Relaxed structures from a DFT study of these cases:
- solid Al(C11H22N3Si2)(Me)2 (C11H22N3Si2 has SMILES C[Si](C)(C)[N-]c1cccc(N[Si](C)(C)C)n1); molecular crystal, 4 formula units per primitive cell
- gaseous Al(C11H22N3Si2)(Me)2 (C11H22N3Si2 has SMILES C[Si](C)(C)[N-]c1cccc(N[Si](C)(C)C)n1); 4 formula units per primitive cell

They can include metastable forms, forms that only their symmetry keeps from distorting, and reference structures, such as a clean host or a free molecule. Many lattices were held, and may come from another functional.

The crystal (AlSi2C13H28N3), relaxed in rev-vdW-DF2 with the lattice free:
{"group": "P2_1/c", "cell": {"a": 6.322, "b": 13.484, "c": 22.32, "beta": 95.09}, "sites": [["Al", "4e", 0.1211, 0.1892, 0.1359], ["C", "4e", 0.1097, 0.5015, 0.2288], ["C", "4e", 0.1203, 0.6058, 0.3964], ["C", "4e", 0.1376, 0.146, 0.597], ["C", "4e", 0.1487, 0.052, 0.5702], ["C", "4e", 0.1534, 0.6813, 0.7411], ["C", "4e", 0.219, 0.7347, 0.0651], ["C", "4e", 0.2501, 0.0449, 0.5176], ["C", "4e", 0.3208, 0.5401, 0.8426], ["C", "4e", 0.3232, 0.2205, 0.5196], ["C", "4e", 0.3381, 0.1275, 0.4916], ["C", "4e", 0.3481, 0.1358, 0.1937], ["C", "4e", 0.3592, 0.2035, 0.8629], ["C", "4e", 0.3668, 0.548, 0.5652], ["H", "4e", 0.0169, 0.7247, 0.7213], ["H", "4e", 0.0293, 0.5494, 0.2597], ["H", "4e", 0.0699, 0.545, 0.4252], ["H", "4e", 0.0779, 0.5126, 0.0899], ["H", "4e", 0.1048, 0.7372, 0.5957], ["H", "4e", 0.1368, 0.7314, 0.0195], ["H", "4e", 0.1664, 0.5495, 0.1936], ["H", "4e", 0.2031, 0.5712, 0.3602], ["H", "4e", 0.2131, 0.6365, 0.7048], ["H", "4e", 0.2303, 0.1481, 0.86], ["H", "4e", 0.2382, 0.6511, 0.4237], ["H", "4e", 0.2509, 0.0308, 0.7542], ["H", "4e", 0.2608, 0.5271, 0.9956], ["H", "4e", 0.2614, 0.6586, 0.0795], ["H", "4e", 0.2672, 0.5325, 0.5232], ["H", "4e", 0.2715, 0.5324, 0.6032], ["H", "4e", 0.2799, 0.7336, 0.7573], ["H", "4e", 0.2806, 0.0102, 0.3788], ["H", "4e", 0.2865, 0.2222, 0.3634], ["H", "4e", 0.3266, 0.1608, 0.2399], ["H", "4e", 0.3565, 0.0541, 0.195], ["H", "4e", 0.3827, 0.133, 0.0221], ["H", "4e", 0.4088, 0.0033, 0.311], ["H", "4e", 0.417, 0.1203, 0.4504], ["H", "4e", 0.4287, 0.5975, 0.863], ["H", "4e", 0.4427, 0.1979, 0.8217], ["H", "4e", 0.4945, 0.6626, 0.3169], ["H", "4e", 0.4951, 0.5023, 0.4307], ["N", "4e", 0.0498, 0.1742, 0.6478], ["N", "4e", 0.2251, 0.2278, 0.5708], ["N", "4e", 0.4043, 0.1946, 0.9967], ["Si", "4e", 0.0762, 0.5981, 0.803], ["Si", "4e", 0.4553, 0.6805, 0.5682]]}

A free molecule (1 Al, 13 C, 28 H, 3 N and 2 Si atoms), relaxed in rev-vdW-DF2:
47
pbc="F F F"
H -1.602 -0.501 3.037
H -0.252 -2.576 2.894
H 1.235 -3.006 0.938
H -1.392 1.998 0.287
H -2.356 4.415 1.373
H -3.946 4.278 2.152
H -3.701 3.599 0.53
H -1.515 1.47 4.391
H -2.585 2.864 4.654
H -1.021 3.081 3.828
H -4.711 0.842 1.513
H -4.938 1.436 3.178
H -3.935 0.001 2.873
H 2.243 -1.358 -4.148
H 3.812 -2.176 -3.971
H 3.586 -0.543 -3.305
H 1.294 -4.356 -1.213
H 2.371 -4.628 -2.602
H 0.819 -3.783 -2.827
H 4.509 -1.544 -0.512
H 4.72 -3.202 -1.128
H 3.69 -2.902 0.29
H -1.342 -0.292 -3.029
H -0.227 0.592 -4.091
H -1.348 1.485 -3.059
H 2.54 2.064 -0.594
H 1.338 3.115 -1.374
H 2.537 2.27 -2.357
C -0.956 -0.677 2.179
C -0.191 -1.842 2.086
C -0.874 0.264 1.138
C 0.642 -2.095 1.002
N -1.58 1.444 1.121
N -0.066 0.022 0.085
N 1.403 -1.093 -1.179
C -3.224 3.75 1.511
C -1.882 2.404 3.94
C -4.208 0.993 2.481
C 3.092 -1.515 -3.463
C 1.674 -3.907 -2.144
C 3.992 -2.5 -0.69
C -0.692 0.597 -3.09
C 1.883 2.159 -1.474
C 0.697 -1.127 -0.02
Si -2.723 2.121 2.289
Si 2.521 -2.255 -1.836
Al 0.668 0.619 -1.663
